Relaxed structures from a DFT study of IrOCp adsorbed on Ir(211)

They can include metastable forms and reference structures, such as a clean host or a free molecule. Learned potentials proposed many of the starting structures, and made any amorphous part.

A slab (C5H5Ir73O), relaxed in rev-vdW-DF2 with the first 36 atoms held:
84
Lattice="10.5678 0 0 -2.1136 10.3543 0 0 0 25" pbc="T T F"
Ir 9.511 0.863 6
Ir 7.397 2.589 6
Ir 5.284 4.314 6
Ir 3.17 6.04 6
Ir 1.057 7.766 6
Ir -1.057 9.492 6
Ir 3.523 0 6.788
Ir 1.409 1.726 6.788
Ir -0.705 3.451 6.788
Ir 7.75 5.177 6.788
Ir 5.636 6.903 6.788
Ir 3.523 8.629 6.788
Ir 5.988 0.863 7.575
Ir 3.875 2.589 7.575
Ir 1.761 4.314 7.575
Ir -0.352 6.04 7.575
Ir 8.102 7.766 7.575
Ir 5.988 9.492 7.575
Ir 0 0 8.363
Ir 8.454 1.726 8.363
Ir 6.341 3.451 8.363
Ir 4.227 5.177 8.363
Ir 2.114 6.903 8.363
Ir 0 8.629 8.363
Ir 2.466 0.863 9.151
Ir 0.352 2.589 9.151
Ir 8.806 4.314 9.151
Ir 6.693 6.04 9.151
Ir 4.579 7.766 9.151
Ir 2.466 9.492 9.151
Ir 7.045 0 9.938
Ir 4.932 1.726 9.938
Ir 2.818 3.451 9.938
Ir 0.705 5.177 9.938
Ir -1.409 6.903 9.938
Ir 7.045 8.629 9.938
Ir 9.496 0.845 10.712
Ir 7.381 2.569 10.722
Ir 5.269 4.296 10.712
Ir 3.154 6.023 10.727
Ir 1.046 7.753 10.71
Ir -1.07 9.472 10.727
Ir 1.394 1.709 11.461
Ir 9.846 3.437 11.45
Ir 7.739 5.158 11.45
Ir 5.623 6.885 11.461
Ir 3.494 8.617 11.496
Ir 1.403 10.324 11.496
Ir -0.358 6.033 12.238
Ir 5.987 0.861 12.273
Ir 3.902 2.584 12.276
Ir 1.751 4.329 12.274
Ir 8.118 7.759 12.274
Ir 5.979 9.517 12.276
Ir 10.559 0.001 13.118
Ir 8.47 1.732 13.141
Ir 6.344 3.469 13.141
Ir 4.23 5.169 13.118
Ir 2.17 6.898 13.107
Ir -0.016 8.683 13.107
Ir 2.424 0.898 13.784
Ir 0.331 2.585 13.769
Ir 8.767 4.266 13.756
Ir 6.693 6.019 13.769
Ir 4.622 7.732 13.784
Ir 2.416 9.431 14.132
Ir 4.867 1.715 14.539
Ir 2.726 3.418 14.497
Ir 7.03 8.532 14.497
Ir 4.934 10.288 14.539
Ir 0.692 5.098 14.604
Ir 9.084 6.875 14.604
Ir 0.923 7.602 15.232
O -0.247 6.17 16.089
C 2.725 9.81 16.295
C 4.486 0.903 16.475
C 4.214 9.753 16.475
C 6.841 0.742 16.584
C 5.699 1.674 16.584
H 3.524 1.207 16.889
H 4.705 8.871 16.889
H 2.135 9.087 16.884
H 7.817 1.011 16.987
H 5.769 2.684 16.987

A slab (C5H5Ir73O), relaxed in rev-vdW-DF2 with the first 36 atoms held:
84
Lattice="10.5678 0 0 -2.1136 10.3543 0 0 0 25" pbc="T T F"
Ir 9.511 0.863 6
Ir 7.397 2.589 6
Ir 5.284 4.314 6
Ir 3.17 6.04 6
Ir 1.057 7.766 6
Ir -1.057 9.492 6
Ir 3.523 0 6.788
Ir 1.409 1.726 6.788
Ir -0.705 3.451 6.788
Ir 7.75 5.177 6.788
Ir 5.636 6.903 6.788
Ir 3.523 8.629 6.788
Ir 5.988 0.863 7.575
Ir 3.875 2.589 7.575
Ir 1.761 4.314 7.575
Ir -0.352 6.04 7.575
Ir 8.102 7.766 7.575
Ir 5.988 9.492 7.575
Ir 0 0 8.363
Ir 8.454 1.726 8.363
Ir 6.341 3.451 8.363
Ir 4.227 5.177 8.363
Ir 2.114 6.903 8.363
Ir 0 8.629 8.363
Ir 2.466 0.863 9.151
Ir 0.352 2.589 9.151
Ir 8.806 4.314 9.151
Ir 6.693 6.04 9.151
Ir 4.579 7.766 9.151
Ir 2.466 9.492 9.151
Ir 7.045 0 9.938
Ir 4.932 1.726 9.938
Ir 2.818 3.451 9.938
Ir 0.705 5.177 9.938
Ir -1.409 6.903 9.938
Ir 7.045 8.629 9.938
Ir 9.493 0.847 10.706
Ir 7.384 2.572 10.718
Ir 5.272 4.294 10.706
Ir 3.155 6.019 10.708
Ir 1.042 7.748 10.71
Ir -1.074 9.473 10.708
Ir 1.391 1.711 11.445
Ir 5.626 6.882 11.445
Ir 9.844 3.432 11.455
Ir 7.734 5.154 11.455
Ir 3.49 8.611 11.487
Ir 1.398 10.319 11.487
Ir 5.973 0.844 12.266
Ir 3.875 2.6 12.253
Ir 1.737 4.342 12.288
Ir -0.353 6.039 12.281
Ir 8.134 7.748 12.288
Ir 6 9.493 12.253
Ir 0.004 0.001 13.122
Ir 8.462 1.729 13.146
Ir 6.342 3.459 13.146
Ir 4.227 5.181 13.122
Ir 2.164 6.862 13.078
Ir -0.05 8.669 13.078
Ir 8.772 4.272 13.744
Ir 2.449 0.892 13.781
Ir 0.351 2.551 13.757
Ir 6.657 6.032 13.758
Ir 4.612 7.755 13.781
Ir 2.507 9.541 13.962
Ir 4.878 1.743 14.503
Ir 2.772 3.384 14.505
Ir 6.989 8.57 14.505
Ir 4.959 10.305 14.503
Ir 0.671 5.09 14.669
Ir 9.08 6.853 14.669
Ir 1.004 7.701 15.201
O 2.112 9.058 15.898
C -0.444 4.753 16.543
C 8.973 5.695 16.543
H -0.567 3.684 16.715
H 7.95 5.361 16.716
C 0.734 5.498 16.882
C -1.099 6.997 16.882
C 0.368 6.92 17.071
H 1.649 5.066 17.287
H 8.865 7.808 17.287
H 0.859 7.52 17.845

A slab (C5H5Ir73O), relaxed in rev-vdW-DF2 with the first 36 atoms held:
84
Lattice="10.5678 0 0 -2.1136 10.3543 0 0 0 25" pbc="T T F"
Ir 9.511 0.863 6
Ir 7.397 2.589 6
Ir 5.284 4.314 6
Ir 3.17 6.04 6
Ir 1.057 7.766 6
Ir -1.057 9.492 6
Ir 3.523 0 6.788
Ir 1.409 1.726 6.788
Ir -0.705 3.451 6.788
Ir 7.75 5.177 6.788
Ir 5.636 6.903 6.788
Ir 3.523 8.629 6.788
Ir 5.988 0.863 7.575
Ir 3.875 2.589 7.575
Ir 1.761 4.314 7.575
Ir -0.352 6.04 7.575
Ir 8.102 7.766 7.575
Ir 5.988 9.492 7.575
Ir 0 0 8.363
Ir 8.454 1.726 8.363
Ir 6.341 3.451 8.363
Ir 4.227 5.177 8.363
Ir 2.114 6.903 8.363
Ir 0 8.629 8.363
Ir 2.466 0.863 9.151
Ir 0.352 2.589 9.151
Ir 8.806 4.314 9.151
Ir 6.693 6.04 9.151
Ir 4.579 7.766 9.151
Ir 2.466 9.492 9.151
Ir 7.045 0 9.938
Ir 4.932 1.726 9.938
Ir 2.818 3.451 9.938
Ir 0.705 5.177 9.938
Ir -1.409 6.903 9.938
Ir 7.045 8.629 9.938
Ir 9.497 0.847 10.717
Ir 7.386 2.578 10.716
Ir 5.273 4.3 10.706
Ir 3.161 6.016 10.701
Ir 1.038 7.746 10.708
Ir -1.07 9.474 10.708
Ir 1.391 1.705 11.458
Ir 9.841 3.432 11.457
Ir 7.731 5.162 11.465
Ir 5.609 6.893 11.492
Ir 3.506 8.609 11.457
Ir 1.4 10.325 11.482
Ir 5.981 0.858 12.25
Ir 3.879 2.605 12.255
Ir 1.745 4.323 12.278
Ir -0.352 6.031 12.271
Ir 8.128 7.755 12.281
Ir 5.994 9.483 12.258
Ir 2.121 6.865 13.024
Ir 4.227 5.17 13.117
Ir -0.036 8.653 13.107
Ir -2.11 10.352 13.131
Ir 8.461 1.731 13.159
Ir 6.347 3.467 13.151
Ir 2.466 0.861 13.783
Ir 0.351 2.565 13.768
Ir 8.778 4.3 13.761
Ir 6.668 6.047 13.782
Ir 4.55 7.741 13.858
Ir 2.471 9.491 13.886
Ir 7.07 0.008 14.497
Ir 4.883 1.708 14.501
Ir 2.788 3.365 14.502
Ir 6.998 8.578 14.512
Ir -1.406 6.9 14.601
Ir 0.69 5.072 14.668
Ir 1.172 7.665 15.286
O 3.104 8.319 15.466
C -0.449 4.939 16.562
C -1.225 6.211 16.623
H 9.645 3.963 16.675
C 0.928 5.205 16.864
C -0.242 7.248 16.995
H 8.348 6.209 17.08
H 1.636 4.462 17.23
C 1.069 6.65 17.155
H -0.546 8.209 17.412
H 1.855 7.04 17.805

A slab (C5H5Ir73O), relaxed in rev-vdW-DF2 with the first 36 atoms held:
84
Lattice="10.5678 0 0 -2.1136 10.3543 0 0 0 25" pbc="T T F"
Ir 9.511 0.863 6
Ir 7.397 2.589 6
Ir 5.284 4.314 6
Ir 3.17 6.04 6
Ir 1.057 7.766 6
Ir -1.057 9.492 6
Ir 3.523 0 6.788
Ir 1.409 1.726 6.788
Ir -0.705 3.451 6.788
Ir 7.75 5.177 6.788
Ir 5.636 6.903 6.788
Ir 3.523 8.629 6.788
Ir 5.988 0.863 7.575
Ir 3.875 2.589 7.575
Ir 1.761 4.314 7.575
Ir -0.352 6.04 7.575
Ir 8.102 7.766 7.575
Ir 5.988 9.492 7.575
Ir 0 0 8.363
Ir 8.454 1.726 8.363
Ir 6.341 3.451 8.363
Ir 4.227 5.177 8.363
Ir 2.114 6.903 8.363
Ir 0 8.629 8.363
Ir 2.466 0.863 9.151
Ir 0.352 2.589 9.151
Ir 8.806 4.314 9.151
Ir 6.693 6.04 9.151
Ir 4.579 7.766 9.151
Ir 2.466 9.492 9.151
Ir 7.045 0 9.938
Ir 4.932 1.726 9.938
Ir 2.818 3.451 9.938
Ir 0.705 5.177 9.938
Ir -1.409 6.903 9.938
Ir 7.045 8.629 9.938
Ir 9.49 0.849 10.704
Ir 7.384 2.574 10.714
Ir 5.268 4.301 10.721
Ir 3.157 6.021 10.713
Ir 1.046 7.751 10.722
Ir -1.066 9.483 10.71
Ir 1.394 1.696 11.489
Ir 9.84 3.434 11.46
Ir 7.731 5.162 11.451
Ir 5.617 6.882 11.457
Ir 3.509 8.609 11.475
Ir 1.389 10.339 11.517
Ir 1.767 4.316 12.245
Ir 8.099 7.76 12.239
Ir 5.988 0.86 12.258
Ir 3.882 2.581 12.261
Ir -0.365 6.063 12.27
Ir 6.005 9.476 12.271
Ir 10.554 0.044 13.101
Ir 8.446 1.729 13.118
Ir 6.345 3.437 13.136
Ir 2.115 6.896 13.114
Ir 0.051 8.606 13.061
Ir 4.232 5.176 13.17
Ir 0.326 2.615 13.791
Ir 8.791 4.311 13.771
Ir 6.65 5.992 13.765
Ir 4.58 7.742 13.775
Ir 2.483 9.451 13.892
Ir 2.389 0.906 14.076
Ir 4.908 1.648 14.532
Ir 2.734 3.49 14.494
Ir 0.632 5.128 14.497
Ir 4.946 10.262 14.496
Ir 9.119 6.791 14.606
Ir 7.028 8.614 14.593
Ir -1.12 9.359 15.248
C 2.04 9.471 16.025
O 8.236 7.868 16.089
C 4.171 0.63 16.214
C 2.721 0.988 16.314
H 2.875 8.911 16.466
C 0.709 9.015 16.535
H 2.442 1.973 16.708
C -0.099 10.157 16.876
H 4.833 1.011 17.02
H 0.599 8.03 16.992
H -0.781 10.221 17.731

A slab (C5H5Ir73O), relaxed in rev-vdW-DF2 with the first 36 atoms held:
84
Lattice="10.5678 0 0 -2.1136 10.3543 0 0 0 25" pbc="T T F"
Ir 9.511 0.863 6
Ir 7.397 2.589 6
Ir 5.284 4.314 6
Ir 3.17 6.04 6
Ir 1.057 7.766 6
Ir -1.057 9.492 6
Ir 3.523 0 6.788
Ir 1.409 1.726 6.788
Ir -0.705 3.451 6.788
Ir 7.75 5.177 6.788
Ir 5.636 6.903 6.788
Ir 3.523 8.629 6.788
Ir 5.988 0.863 7.575
Ir 3.875 2.589 7.575
Ir 1.761 4.314 7.575
Ir -0.352 6.04 7.575
Ir 8.102 7.766 7.575
Ir 5.988 9.492 7.575
Ir 0 0 8.363
Ir 8.454 1.726 8.363
Ir 6.341 3.451 8.363
Ir 4.227 5.177 8.363
Ir 2.114 6.903 8.363
Ir 0 8.629 8.363
Ir 2.466 0.863 9.151
Ir 0.352 2.589 9.151
Ir 8.806 4.314 9.151
Ir 6.693 6.04 9.151
Ir 4.579 7.766 9.151
Ir 2.466 9.492 9.151
Ir 7.045 0 9.938
Ir 4.932 1.726 9.938
Ir 2.818 3.451 9.938
Ir 0.705 5.177 9.938
Ir -1.409 6.903 9.938
Ir 7.045 8.629 9.938
Ir 9.494 0.843 10.722
Ir 7.387 2.575 10.724
Ir 5.272 4.293 10.715
Ir 3.161 6.013 10.715
Ir 1.037 7.747 10.712
Ir -1.075 9.481 10.704
Ir 1.393 1.707 11.457
Ir 9.848 3.429 11.453
Ir 7.734 5.159 11.461
Ir 5.61 6.885 11.469
Ir 3.503 8.605 11.452
Ir 1.387 10.336 11.451
Ir 5.996 0.86 12.289
Ir 3.912 2.579 12.299
Ir 1.762 4.314 12.278
Ir -0.336 6.035 12.268
Ir 8.1 7.776 12.253
Ir 5.963 9.494 12.287
Ir 10.553 0.006 13.133
Ir 8.464 1.748 13.134
Ir 6.354 3.449 13.132
Ir 4.245 5.15 13.131
Ir 2.121 6.894 13.079
Ir -0.027 8.641 13.113
Ir 2.444 9.472 13.744
Ir 2.412 0.85 13.76
Ir 0.337 2.603 13.789
Ir 8.829 4.319 13.791
Ir 6.679 6.018 13.776
Ir 4.581 7.729 13.872
Ir 2.767 3.356 14.511
Ir 9.077 6.858 14.502
Ir 7.037 8.533 14.498
Ir 4.836 1.587 14.599
Ir 0.702 5.156 14.591
Ir 4.959 10.32 14.564
Ir 2.56 7.754 15.571
O 1.564 6.24 16.001
C 4.567 0.527 16.545
C 6.898 0.867 16.579
C 5.587 1.548 16.621
C 4.565 9.803 16.627
C 3.091 9.502 16.674
H 7.832 1.364 16.842
H 3.548 0.684 16.899
H 5.29 9.094 17.028
H 5.457 2.534 17.072
H 2.781 9.021 17.637
